Relaxed point defects in Zn2PN3 (Cmc21)

Each is one defect in a periodic cell, named by the atoms that it adds and removes. Nearby atoms may have rearranged, and its site needn't be the most stable one. Unless it was free, the lattice is the bulk crystal's, which may come from another functional.

One N vacancy (N47P16Zn32, charge -3), loosely relaxed in r2SCAN:
95
Lattice="9.3292 -5.4477 0 -9.3292 -5.4477 0 0 -5.4477 -9.8614" pbc="T T T"
Zn -6.243 -11.777 -9.854
Zn 6.253 -11.78 -9.856
Zn -3.104 -11.785 -9.835
Zn 3.13 -11.773 -9.844
Zn 1.549 -9.038 -9.847
Zn -1.438 -14.569 -9.704
N 0.009 -6.254 -8.366
N 0.017 -11.534 -8.175
N -4.651 -8.804 -8.219
N 4.683 -8.813 -8.192
N -7.896 -9.185 -7.985
N 3.346 -11.934 -7.855
N -1.345 -9.24 -7.873
N -3.303 -6.513 -7.866
N 3.323 -6.514 -7.861
N -3.311 -11.963 -7.84
N 1.355 -9.223 -7.849
N 8.07 -9.252 -7.711
P -4.648 -7.286 -7.455
Zn 1.569 -12.767 -7.372
Zn -6.22 -10.01 -7.381
Zn -3.112 -10.016 -7.382
P 0.004 -10.005 -7.449
Zn 3.127 -10.004 -7.369
P 4.665 -7.292 -7.441
Zn -1.454 -7.243 -7.408
Zn 1.457 -7.212 -7.371
Zn -1.52 -12.778 -7.334
Zn 6.302 -10.043 -7.329
P 0.201 -4.461 -7.098
N -0.014 -10.199 -5.745
N -4.677 -7.519 -5.749
N 4.657 -7.507 -5.736
N -1.353 -12.495 -5.358
N 1.374 -12.441 -5.397
N -6.078 -9.776 -5.374
N -3.375 -9.837 -5.396
N 3.308 -9.773 -5.376
N -1.443 -7.19 -5.395
N 1.248 -6.993 -5.379
N 6.027 -9.805 -5.347
P -0.197 -6.154 -5.058
P 0.005 -11.715 -4.999
P -4.71 -9.037 -4.987
P 4.678 -9.021 -4.977
Zn 1.258 -3.593 -5.023
Zn -3.142 -11.761 -4.924
Zn 3.14 -11.722 -4.93
Zn -1.571 -9.061 -4.912
Zn 1.493 -8.925 -4.926
Zn -3.127 -6.312 -4.905
Zn 3.019 -6.262 -4.91
Zn -1.282 -3.696 -4.929
N 0.005 -11.53 -3.299
N -4.671 -8.822 -3.268
N 4.662 -8.808 -3.268
N -0.047 -6.181 -3.112
N -1.358 -9.265 -2.918
N 1.337 -9.243 -2.929
N -6 -6.523 -2.938
N -3.319 -6.533 -2.897
N 3.307 -6.523 -2.915
N 5.99 -6.506 -2.93
N 1.322 -3.858 -2.931
N -1.352 -3.83 -2.863
Zn -7.798 -7.358 -2.555
P -0.006 -10.041 -2.516
Zn 3.114 -10.032 -2.475
P -4.666 -7.31 -2.509
Zn 1.494 -7.289 -2.463
P 4.654 -7.298 -2.517
Zn 7.792 -7.329 -2.547
P -0.017 -4.653 -2.473
Zn -3.121 -4.59 -2.46
Zn 3.098 -4.58 -2.463
Zn -3.124 -10.03 -2.423
Zn -1.531 -7.333 -2.4
N 0.007 -10.301 -0.846
N -4.658 -7.539 -0.803
N 4.673 -7.536 -0.815
N 0.004 -4.816 -0.746
N -1.357 -1.693 -0.588
N 1.372 -1.704 -0.596
N -5.989 -4.396 -0.489
N -3.317 -4.399 -0.451
N 3.351 -4.39 -0.455
N -1.326 -7.156 -0.382
N 1.361 -7.104 -0.442
N 6.049 -4.373 -0.424
P -4.658 -3.607 -0.058
P 0.011 -0.96 -0.099
Zn 1.518 -9.079 -0.043
P 0.016 -6.336 -0.009
Zn -1.528 -3.588 -0.005
P 4.691 -3.603 -0.032

One N vacancy (N47P16Zn32, charge +1), loosely relaxed in r2SCAN:
95
Lattice="9.3292 -5.4477 0 -9.3292 -5.4477 0 0 -5.4477 -9.8614" pbc="T T T"
Zn -1.545 -14.487 -9.856
Zn -1.546 -9.044 -9.854
Zn -3.139 -11.769 -9.85
Zn 6.202 -11.765 -9.85
Zn 1.534 -9.048 -9.845
N -0.015 -11.533 -8.196
N -4.664 -8.813 -8.195
N 4.666 -8.815 -8.202
N 0.016 -6.091 -8.216
N -3.33 -11.959 -7.852
N 3.316 -11.974 -7.864
N -1.351 -9.231 -7.854
N 8.023 -9.215 -7.863
N -3.327 -6.51 -7.853
N 3.307 -6.524 -7.861
N 1.344 -9.243 -7.85
P 0.056 -4.553 -7.47
Zn -1.555 -12.744 -7.375
Zn 1.536 -12.618 -7.378
Zn -6.05 -10.073 -7.37
Zn -3.102 -10.032 -7.371
P -0.007 -10.01 -7.437
Zn 3.131 -10.015 -7.382
Zn 6.225 -10.02 -7.38
P -4.662 -7.297 -7.433
Zn -1.538 -7.289 -7.381
Zn 1.528 -7.308 -7.375
P 4.662 -7.307 -7.44
N -0.002 -10.25 -5.736
N -4.668 -7.519 -5.738
N 4.654 -7.527 -5.738
N 0.03 -4.794 -5.745
N 1.332 -12.567 -5.414
N -1.359 -12.546 -5.383
N -6.025 -9.815 -5.415
N -3.328 -9.824 -5.384
N 3.318 -9.833 -5.389
N 6.012 -9.818 -5.389
N -1.34 -7.092 -5.39
N 1.354 -7.108 -5.385
P -0.014 -11.765 -4.981
P -4.668 -9.032 -4.981
P 4.661 -9.044 -4.978
P 0.012 -6.321 -4.983
Zn -3.138 -11.764 -4.906
Zn 3.12 -11.763 -4.904
Zn -7.801 -9.045 -4.904
Zn -1.543 -9.03 -4.908
Zn 1.543 -9.04 -4.904
Zn 7.798 -9.041 -4.919
Zn -3.119 -6.304 -4.912
Zn 3.122 -6.316 -4.9
N 0.01 -11.541 -3.28
N -4.68 -8.818 -3.283
N 4.653 -8.822 -3.269
N 0.007 -6.097 -3.272
N -1.348 -9.247 -2.916
N 1.351 -9.236 -2.904
N -6.015 -6.514 -2.915
N -3.323 -6.523 -2.923
N 3.313 -6.515 -2.908
N 6.005 -6.524 -2.915
N -1.343 -3.8 -2.92
N 1.345 -3.796 -2.92
Zn -3.132 -10.032 -2.451
P 0.002 -10.023 -2.518
Zn -7.794 -7.311 -2.451
P -4.669 -7.304 -2.516
Zn -1.54 -7.304 -2.455
P 4.659 -7.307 -2.511
Zn 7.789 -7.31 -2.454
Zn -3.128 -4.584 -2.456
P 0.002 -4.584 -2.511
Zn 3.126 -10.031 -2.432
Zn 1.534 -7.3 -2.436
Zn 3.124 -4.576 -2.444
N 0.007 -10.253 -0.799
N -4.668 -7.533 -0.812
N 4.653 -7.536 -0.804
N 0.01 -4.818 -0.805
N -1.356 -7.101 -0.457
N -3.339 -4.385 -0.458
N 3.317 -4.38 -0.451
N 6.01 -4.381 -0.454
N -1.347 -1.655 -0.455
N 1.344 -1.668 -0.464
N 1.338 -7.131 -0.399
N -6.039 -4.383 -0.398
P 0.005 -0.882 -0.052
Zn 1.52 -9.053 -0.018
Zn -6.205 -6.348 0.001
P -0.018 -6.322 -0.039
Zn 3.137 -6.312 -0.001
P -4.67 -3.593 -0.04
P 4.665 -3.598 -0.049

One N vacancy (N47P16Zn32, charge -1), relaxed in r2SCAN:
95
Lattice="9.3292 -5.4477 0 -9.3292 -5.4477 0 0 -5.4477 -9.8614" pbc="T T T"
Zn -6.223 -11.761 -9.846
Zn -3.132 -11.762 -9.835
Zn 3.132 -11.762 -9.833
Zn 6.224 -11.761 -9.846
Zn -1.539 -9.014 -9.798
Zn 1.539 -9.014 -9.8
N -0.001 -6.076 -8.29
N -0.001 -11.52 -8.181
N -4.667 -8.807 -8.212
N 4.666 -8.807 -8.213
N -7.965 -9.2 -7.984
N 7.962 -9.198 -7.992
N -3.3 -6.516 -7.851
N 3.3 -6.516 -7.851
N -3.335 -11.945 -7.842
N 3.335 -11.946 -7.84
N -1.341 -9.202 -7.8
N 1.341 -9.202 -7.804
Zn -1.548 -12.773 -7.403
Zn 1.548 -12.774 -7.4
Zn -6.247 -10.011 -7.406
Zn -3.127 -10.009 -7.377
P 0.001 -10.014 -7.419
Zn 3.126 -10.008 -7.379
Zn 6.246 -10.01 -7.407
P -4.65 -7.292 -7.447
P 4.65 -7.292 -7.449
P -0.006 -4.522 -7.444
Zn -1.469 -7.216 -7.327
Zn 1.469 -7.217 -7.329
N 0.003 -10.288 -5.733
N -4.659 -7.528 -5.743
N 4.663 -7.529 -5.744
N -1.339 -12.621 -5.393
N 1.337 -12.627 -5.389
N -6.031 -9.823 -5.401
N -3.324 -9.824 -5.379
N 3.326 -9.825 -5.381
N 6.032 -9.823 -5.401
N -1.31 -7.001 -5.327
N 1.321 -7.01 -5.327
P 0.001 -11.809 -4.996
P -4.681 -9.044 -4.987
P 4.682 -9.045 -4.987
Zn -3.106 -11.777 -4.94
Zn 3.106 -11.78 -4.94
Zn -1.527 -8.971 -4.935
Zn 1.529 -8.978 -4.933
Zn -3.119 -6.311 -4.907
Zn 3.127 -6.313 -4.908
Zn -1.45 -3.702 -4.92
Zn 1.438 -3.721 -4.922
P 0.01 -6.139 -4.784
N -0.001 -11.566 -3.302
N -4.681 -8.827 -3.278
N 4.68 -8.828 -3.279
N 0.002 -6.202 -3.042
N -1.348 -9.259 -2.947
N 1.35 -9.259 -2.946
N -6.022 -6.536 -2.942
N -3.334 -6.529 -2.913
N 3.336 -6.53 -2.912
N 6.023 -6.536 -2.942
N -1.333 -3.849 -2.904
N 1.335 -3.847 -2.901
Zn -3.133 -10.046 -2.482
P 0 -10.046 -2.549
Zn 3.133 -10.046 -2.48
Zn -7.797 -7.345 -2.481
P -4.68 -7.313 -2.518
P 4.681 -7.313 -2.517
Zn 7.798 -7.346 -2.479
Zn -1.563 -7.332 -2.413
Zn 1.565 -7.334 -2.41
Zn -3.121 -4.599 -2.434
P 0.001 -4.631 -2.429
Zn 3.122 -4.598 -2.435
N 0.001 -10.268 -0.865
N -4.675 -7.529 -0.813
N 4.677 -7.529 -0.812
N 0 -4.771 -0.732
N -5.988 -4.386 -0.49
N 5.987 -4.387 -0.492
N -1.349 -1.665 -0.505
N 1.349 -1.663 -0.504
N -1.349 -7.077 -0.429
N 1.349 -7.078 -0.426
N -3.305 -4.374 -0.441
N 3.305 -4.374 -0.442
Zn -1.538 -9.041 -0.067
Zn 1.538 -9.042 -0.059
P -4.658 -3.594 -0.053
P 4.658 -3.594 -0.054
P 0 -0.88 -0.087
P 0 -6.306 -0.015

One N vacancy (N47P16Zn32, charge -2, atomic moments summing to 0.6 μB), loosely relaxed in r2SCAN:
95
Lattice="9.3292 -5.4477 0 -9.3292 -5.4477 0 0 -5.4477 -9.8614" pbc="T T T"
Zn -1.5 -14.515 -9.827
Zn -6.226 -11.765 -9.845
Zn -3.119 -11.771 -9.833
Zn 3.132 -11.765 -9.839
Zn 6.234 -11.767 -9.846
Zn -1.531 -9.023 -9.834
Zn 1.545 -9.025 -9.823
N 0.02 -6.124 -8.312
N 0.01 -11.525 -8.177
N -4.658 -8.806 -8.215
N 4.677 -8.812 -8.2
N -7.919 -9.202 -8.03
N 3.338 -11.945 -7.85
N 8.022 -9.244 -7.872
N -3.3 -6.515 -7.854
N 3.315 -6.516 -7.85
N -3.315 -11.962 -7.841
N -1.341 -9.216 -7.84
N 1.35 -9.209 -7.825
Zn -1.525 -12.795 -7.359
Zn 1.555 -12.789 -7.388
Zn -6.231 -10.007 -7.394
Zn -3.118 -10.017 -7.379
P 0.002 -10.006 -7.433
Zn 3.128 -10.011 -7.37
Zn 6.275 -10.024 -7.362
P -4.65 -7.29 -7.45
P 4.663 -7.293 -7.44
P 0.108 -4.571 -7.393
Zn -1.465 -7.238 -7.347
Zn 1.475 -7.225 -7.328
N -0.009 -10.234 -5.738
N -4.672 -7.524 -5.746
N 4.662 -7.515 -5.736
N -1.347 -12.548 -5.372
N 1.365 -12.508 -5.401
N -6.078 -9.79 -5.388
N -3.371 -9.842 -5.39
N 3.329 -9.795 -5.378
N 6.05 -9.806 -5.367
N -1.4 -7.136 -5.341
N 1.27 -6.992 -5.34
P 0.004 -11.756 -5
P -4.711 -9.043 -4.988
P 4.694 -9.031 -4.98
Zn 1.31 -3.647 -5.002
Zn -3.123 -11.774 -4.926
Zn 3.126 -11.745 -4.932
Zn -1.567 -9.046 -4.921
Zn 1.514 -8.95 -4.931
Zn -3.134 -6.311 -4.904
Zn 3.067 -6.281 -4.906
P -0.129 -6.172 -4.875
Zn -1.305 -3.723 -4.928
N 0.004 -11.546 -3.298
N -4.681 -8.824 -3.273
N 4.676 -8.816 -3.271
N -0.034 -6.191 -3.078
N -1.359 -9.264 -2.928
N 1.345 -9.249 -2.938
N -6.017 -6.531 -2.935
N -3.333 -6.529 -2.9
N 3.325 -6.526 -2.912
N 6.011 -6.521 -2.928
N 1.329 -3.855 -2.912
N -1.346 -3.831 -2.866
Zn -3.136 -10.036 -2.455
P -0.004 -10.039 -2.539
Zn 3.129 -10.039 -2.486
Zn -7.801 -7.356 -2.515
P -4.678 -7.311 -2.511
P 4.671 -7.304 -2.515
Zn 7.799 -7.332 -2.504
Zn 3.108 -4.588 -2.45
Zn -1.558 -7.337 -2.402
Zn 1.528 -7.306 -2.447
Zn -3.12 -4.592 -2.446
P -0.011 -4.632 -2.446
N 0.005 -10.274 -0.861
N -4.668 -7.533 -0.804
N 4.677 -7.531 -0.811
N 0.004 -4.793 -0.736
N -5.98 -4.393 -0.498
N 6.015 -4.379 -0.46
N -1.345 -1.667 -0.522
N 1.359 -1.675 -0.535
N -1.337 -7.111 -0.407
N 1.357 -7.081 -0.444
N -3.305 -4.384 -0.443
N 3.326 -4.38 -0.447
Zn 1.542 -9.044 -0.09
P -4.654 -3.601 -0.056
P 0.011 -0.895 -0.099
P 0.009 -6.318 -0.011
P 4.673 -3.598 -0.041

One Zn vacancy (N48P16Zn31, charge -1, atomic moments summing to 0.8 μB), loosely relaxed in r2SCAN:
95
Lattice="9.3292 -5.4477 0 -9.3292 -5.4477 0 0 -5.4477 -9.8614" pbc="T T T"
Zn -1.436 -14.485 -9.85
Zn 1.538 -9.035 -9.853
Zn -3.119 -11.772 -9.848
Zn 3.133 -11.783 -9.83
Zn -6.254 -11.739 -9.82
Zn 6.219 -11.747 -9.843
Zn -1.5 -9.035 -9.818
N -0.02 -11.517 -8.203
N -4.641 -8.802 -8.202
N 4.666 -8.81 -8.202
N -0.004 -6.085 -8.216
N -3.326 -11.958 -7.854
N 1.344 -9.236 -7.856
N 7.988 -9.236 -7.853
N 3.333 -11.954 -7.841
N -7.978 -9.24 -7.793
N -1.346 -9.229 -7.829
N -3.31 -6.508 -7.845
N 3.312 -6.52 -7.84
Zn 1.534 -12.786 -7.487
P 0.027 -4.56 -7.458
Zn -1.531 -12.749 -7.397
Zn -6.233 -10.004 -7.449
Zn -3.128 -10.024 -7.372
P 0 -10.02 -7.435
Zn 3.126 -10.022 -7.38
Zn 6.215 -10.017 -7.387
P -4.655 -7.29 -7.436
Zn -1.523 -7.282 -7.381
Zn 1.52 -7.291 -7.381
P 4.659 -7.298 -7.441
N 0.003 -10.251 -5.738
N -4.661 -7.531 -5.733
N 4.666 -7.53 -5.735
N -0.035 -4.823 -5.726
N -1.347 -12.549 -5.401
N 1.346 -12.547 -5.419
N -6.004 -9.835 -5.4
N -3.318 -9.831 -5.38
N 3.311 -9.821 -5.385
N 6.004 -9.83 -5.388
N -1.355 -7.114 -5.38
N 1.335 -7.106 -5.386
P 0.005 -11.772 -4.992
Zn -7.802 -9.047 -4.977
P -4.668 -9.05 -4.982
P 4.66 -9.046 -4.975
P -0.012 -6.321 -4.968
Zn -3.123 -11.768 -4.913
Zn 3.113 -11.763 -4.922
Zn -1.534 -9.046 -4.917
Zn 1.531 -9.036 -4.894
Zn 7.795 -9.044 -4.934
Zn -3.129 -6.318 -4.91
Zn 3.111 -6.314 -4.91
N -0.01 -11.548 -3.292
N -4.672 -8.813 -3.273
N 4.665 -8.817 -3.272
N -0.009 -6.096 -3.267
N 1.331 -9.265 -2.922
N -1.348 -9.235 -2.941
N -6.018 -6.514 -2.923
N -3.325 -6.514 -2.913
N 3.307 -6.536 -2.914
N 6.007 -6.512 -2.92
N -1.35 -3.786 -2.941
N 1.343 -3.8 -2.947
P -0.02 -10.042 -2.487
Zn -7.807 -7.311 -2.467
P -4.674 -7.299 -2.51
P 4.663 -7.305 -2.513
Zn -3.121 -4.573 -2.451
P -0.008 -4.576 -2.529
Zn -3.118 -10.018 -2.439
Zn 3.073 -10.024 -2.378
Zn -1.53 -7.308 -2.446
Zn 7.794 -7.302 -2.439
Zn 3.111 -4.596 -2.448
Zn 1.546 -7.386 -2.338
N -0.105 -10.31 -0.86
N -4.668 -7.524 -0.808
N 4.682 -7.528 -0.809
N -0.031 -4.771 -0.818
N -1.334 -7.088 -0.461
N -5.877 -4.448 -0.47
N -3.266 -4.37 -0.451
N 3.328 -4.374 -0.456
N 1.334 -1.653 -0.473
N 1.368 -6.992 -0.444
N 6.029 -4.359 -0.447
N -1.355 -1.685 -0.439
P 0.013 -6.294 -0.051
P -0.012 -0.851 -0.069
P -4.621 -3.587 -0.041
P 4.675 -3.589 -0.049

One P vacancy (N48P15Zn32, charge -5), relaxed in r2SCAN:
95
Lattice="9.3292 -5.4477 0 -9.3292 -5.4477 0 0 -5.4477 -9.8614" pbc="T T T"
Zn -6.279 -11.77 -9.841
Zn -3.123 -11.776 -9.845
Zn 3.125 -11.775 -9.844
Zn 6.281 -11.77 -9.841
Zn -1.437 -14.569 -9.579
Zn 1.44 -14.57 -9.579
N 0 -6.338 -8.346
N 0.001 -11.487 -8.176
N -4.586 -8.77 -8.234
N 4.585 -8.769 -8.235
N -3.416 -11.855 -7.858
N 3.418 -11.855 -7.857
N -1.348 -9.2 -7.843
N 1.349 -9.2 -7.841
N -3.268 -6.521 -7.843
N 3.269 -6.52 -7.843
N -7.721 -9.052 -7.703
N 7.721 -9.052 -7.703
P -4.624 -7.274 -7.458
P 4.625 -7.273 -7.458
Zn -1.587 -12.634 -7.44
Zn 1.588 -12.635 -7.44
Zn -6.146 -10.034 -7.429
Zn -3.107 -9.957 -7.365
P 0 -9.97 -7.441
Zn 3.109 -9.958 -7.365
Zn 6.146 -10.034 -7.43
Zn -1.427 -7.151 -7.337
Zn 1.428 -7.15 -7.337
N 0.001 -10.21 -5.732
Zn -7.881 -9.126 -5.665
Zn 7.883 -9.126 -5.669
N -4.658 -7.54 -5.747
N 4.661 -7.539 -5.748
N -1.35 -12.498 -5.383
N 1.353 -12.499 -5.383
N -5.949 -9.876 -5.361
N 5.95 -9.875 -5.36
N -3.281 -9.814 -5.364
N 3.283 -9.814 -5.365
N -1.332 -7.133 -5.31
N 1.333 -7.132 -5.309
N 0.001 -4.837 -5.349
P 0.002 -11.746 -4.989
P -4.65 -9.06 -4.976
P 4.652 -9.059 -4.976
Zn -3.129 -11.777 -4.937
Zn 3.131 -11.776 -4.936
Zn -1.511 -9.033 -4.878
Zn 1.513 -9.033 -4.879
Zn -3.074 -6.314 -4.889
P 0.001 -6.286 -4.853
Zn 3.075 -6.314 -4.889
N 0 -11.53 -3.284
N -4.649 -8.82 -3.265
N 4.648 -8.82 -3.265
N 0.001 -6.21 -3.101
N -1.343 -9.266 -2.887
N 1.344 -9.266 -2.888
N -5.986 -6.519 -2.945
N -3.302 -6.541 -2.888
N 3.303 -6.54 -2.887
N 5.986 -6.519 -2.946
N -1.345 -3.844 -2.872
N 1.343 -3.845 -2.876
Zn -7.805 -7.376 -2.585
Zn 7.805 -7.375 -2.585
P 0 -10.054 -2.46
P -4.657 -7.309 -2.511
P 4.657 -7.309 -2.511
Zn -3.084 -4.581 -2.494
P -0.002 -4.6 -2.511
Zn 3.083 -4.581 -2.493
Zn -3.11 -10.047 -2.411
Zn 3.111 -10.047 -2.411
Zn -1.524 -7.343 -2.359
Zn 1.526 -7.345 -2.359
N 0.001 -10.297 -0.791
N -4.677 -7.535 -0.814
N 4.68 -7.535 -0.814
N 0.004 -4.818 -0.743
N -1.363 -1.689 -0.614
N 1.363 -1.689 -0.614
N -3.316 -4.395 -0.473
N 3.318 -4.393 -0.472
N -1.339 -7.127 -0.384
N 1.343 -7.128 -0.384
N -6.001 -4.38 -0.442
N 6.003 -4.381 -0.442
P -4.65 -3.603 -0.053
P 4.653 -3.603 -0.053
P 0.003 -6.314 -0.009
Zn -1.523 -3.576 -0.006
Zn 1.526 -3.576 -0.003
P 0.001 -0.981 -0.043

One P vacancy (N48P15Zn32, charge -4, atomic moments summing to 0.7 μB), loosely relaxed in r2SCAN:
95
Lattice="9.3292 -5.4477 0 -9.3292 -5.4477 0 0 -5.4477 -9.8614" pbc="T T T"
Zn -6.265 -11.764 -9.834
Zn -3.112 -11.776 -9.83
Zn 3.114 -11.775 -9.829
Zn 6.266 -11.765 -9.834
Zn -1.536 -9.011 -9.836
Zn 1.537 -9.011 -9.836
Zn -1.447 -14.553 -9.724
Zn 1.449 -14.553 -9.723
N 0 -6.349 -8.348
N 0 -11.493 -8.205
N -4.642 -8.793 -8.22
N 4.642 -8.793 -8.22
N -3.359 -11.904 -7.839
N 3.361 -11.903 -7.838
N -1.353 -9.214 -7.836
N 1.354 -9.214 -7.836
N -7.834 -9.082 -7.843
N 7.836 -9.082 -7.844
N -3.297 -6.524 -7.845
N 3.298 -6.524 -7.845
P 0 -9.988 -7.454
P -4.651 -7.288 -7.456
P 4.652 -7.288 -7.457
Zn -1.528 -12.719 -7.385
Zn 1.529 -12.718 -7.386
Zn -6.313 -10.061 -7.356
Zn 6.313 -10.06 -7.356
Zn -3.13 -9.98 -7.382
Zn 3.131 -9.979 -7.382
Zn -1.44 -7.165 -7.359
Zn 1.44 -7.165 -7.36
N 0.001 -10.233 -5.743
N -4.664 -7.535 -5.742
N 4.666 -7.535 -5.742
N 0.001 -4.816 -5.484
N -1.35 -12.517 -5.369
N 1.352 -12.517 -5.369
N -5.979 -9.852 -5.351
N 5.981 -9.852 -5.35
N -3.3 -9.814 -5.376
N 3.302 -9.813 -5.376
N -1.335 -7.114 -5.335
N 1.336 -7.114 -5.335
Zn -7.859 -9.093 -5.121
Zn 7.861 -9.094 -5.118
P 0.001 -11.747 -4.983
P -4.657 -9.049 -4.975
P 4.66 -9.049 -4.975
Zn -3.135 -11.762 -4.94
Zn 3.137 -11.762 -4.94
Zn -1.515 -9.022 -4.914
Zn 1.517 -9.023 -4.915
Zn -3.091 -6.325 -4.904
P 0.001 -6.258 -4.913
Zn 3.093 -6.325 -4.904
N 0 -11.534 -3.291
N -4.652 -8.816 -3.266
N 4.652 -8.816 -3.266
N 0 -6.172 -3.148
N -1.343 -9.261 -2.92
N 1.344 -9.261 -2.92
N -5.986 -6.519 -2.948
N -3.306 -6.528 -2.902
N 3.307 -6.528 -2.901
N 5.988 -6.519 -2.948
N -1.344 -3.827 -2.941
N 1.345 -3.827 -2.942
P 0 -10.049 -2.49
Zn -7.792 -7.343 -2.547
P -4.655 -7.304 -2.509
P 4.655 -7.304 -2.509
Zn 7.793 -7.343 -2.547
Zn -3.099 -4.58 -2.459
P 0 -4.6 -2.514
Zn 3.099 -4.579 -2.459
Zn -3.113 -10.042 -2.434
Zn 3.114 -10.042 -2.435
Zn -1.523 -7.331 -2.41
Zn 1.523 -7.331 -2.409
N 0.001 -10.302 -0.829
N -4.667 -7.532 -0.811
N 4.669 -7.532 -0.811
N 0.001 -4.787 -0.784
N -1.367 -1.689 -0.603
N 1.368 -1.689 -0.603
N -6.003 -4.386 -0.468
N -3.319 -4.386 -0.456
N 3.32 -4.386 -0.457
N 6.005 -4.387 -0.468
N -1.34 -7.099 -0.438
N 1.342 -7.099 -0.438
P 0.001 -6.306 -0.038
P -4.667 -3.603 -0.046
P 4.67 -3.603 -0.046
P 0.001 -0.978 -0.042

One interstitial N atom (N49P16Zn32, charge +1, atomic moments summing to 1.5 μB), loosely relaxed in r2SCAN:
97
Lattice="9.3292 -5.4477 0 -9.3292 -5.4477 0 0 -5.4477 -9.8614" pbc="T T T"
Zn -3.133 -11.758 -9.86
Zn -6.198 -11.75 -9.853
Zn -1.58 -14.482 -9.848
Zn 6.191 -11.752 -9.841
Zn -1.512 -9.015 -9.848
Zn 1.533 -9.019 -9.832
N -7.39 -9.451 -8.295
N -0.02 -11.511 -8.199
N -4.598 -8.816 -8.24
N 4.641 -8.836 -8.213
N -0.011 -6.025 -8.168
N -3.339 -11.967 -7.865
N 3.323 -11.967 -7.866
N 3.323 -6.569 -7.862
N 7.785 -9.256 -7.825
N -1.341 -9.216 -7.849
N 1.338 -9.218 -7.835
N -3.333 -6.522 -7.85
N 0.968 -14.442 -7.6
P -4.668 -7.318 -7.452
Zn -1.569 -12.733 -7.378
Zn -3.077 -10.04 -7.386
P -0.007 -9.998 -7.431
Zn 3.112 -10.014 -7.378
Zn -1.583 -7.322 -7.351
Zn 1.53 -7.278 -7.352
P 4.669 -7.338 -7.446
Zn 1.529 -12.511 -7.32
Zn -5.843 -10.15 -7.325
Zn 6.055 -10.065 -7.348
P -0.292 -4.624 -7.332
N -0.016 -10.234 -5.726
N -4.681 -7.535 -5.747
N 4.656 -7.534 -5.742
N -0.123 -4.826 -5.688
N -1.353 -12.544 -5.39
N 1.334 -12.522 -5.35
N -6.033 -9.824 -5.394
N -3.349 -9.837 -5.397
N 3.292 -9.825 -5.377
N 5.976 -9.839 -5.363
N -1.384 -7.134 -5.362
N 1.309 -7.083 -5.363
P -0.021 -11.747 -4.96
P -4.68 -9.038 -4.973
P 4.641 -9.038 -4.971
Zn -3.141 -11.767 -4.915
Zn 3.13 -11.767 -4.906
Zn -1.574 -9.059 -4.9
Zn -7.812 -9.021 -4.925
Zn 1.519 -9.028 -4.903
Zn 7.716 -9 -4.858
Zn -3.151 -6.324 -4.897
P -0.056 -6.342 -4.939
Zn 3.105 -6.318 -4.904
N -0.023 -11.533 -3.259
N -4.678 -8.825 -3.278
N 4.656 -8.806 -3.281
N -0.04 -6.094 -3.251
N -1.369 -9.235 -2.914
N 1.329 -9.228 -2.888
N -6.031 -6.545 -2.926
N -3.341 -6.517 -2.912
N 3.316 -6.507 -2.921
N 6.005 -6.515 -2.931
N -1.358 -3.776 -2.895
N 1.324 -3.789 -2.933
Zn 3.151 -10.053 -2.538
Zn -3.149 -10.034 -2.455
P -0.03 -10.021 -2.513
P -4.68 -7.312 -2.51
Zn 1.522 -7.253 -2.483
P 4.661 -7.297 -2.518
P -0.017 -4.57 -2.502
Zn 3.104 -4.571 -2.452
Zn -7.809 -7.304 -2.426
Zn -1.572 -7.311 -2.423
Zn 7.774 -7.292 -2.418
Zn -3.132 -4.585 -2.45
N -0.018 -10.217 -0.797
N -4.673 -7.531 -0.81
N 4.677 -7.52 -0.819
N -0.001 -4.793 -0.801
N -5.901 -4.422 -0.573
N 1.345 -7.082 -0.459
N -3.26 -4.368 -0.461
N 3.296 -4.374 -0.462
N 5.986 -4.383 -0.469
Zn 1.64 -9.026 -0.369
N -1.346 -7.106 -0.435
N -1.347 -1.621 -0.426
N 1.331 -1.622 -0.419
P -4.615 -3.596 -0.091
P 4.646 -3.598 -0.061
P -0.004 -6.308 -0.048
Zn 3.132 -6.311 0.001
P -0.01 -0.83 -0.031
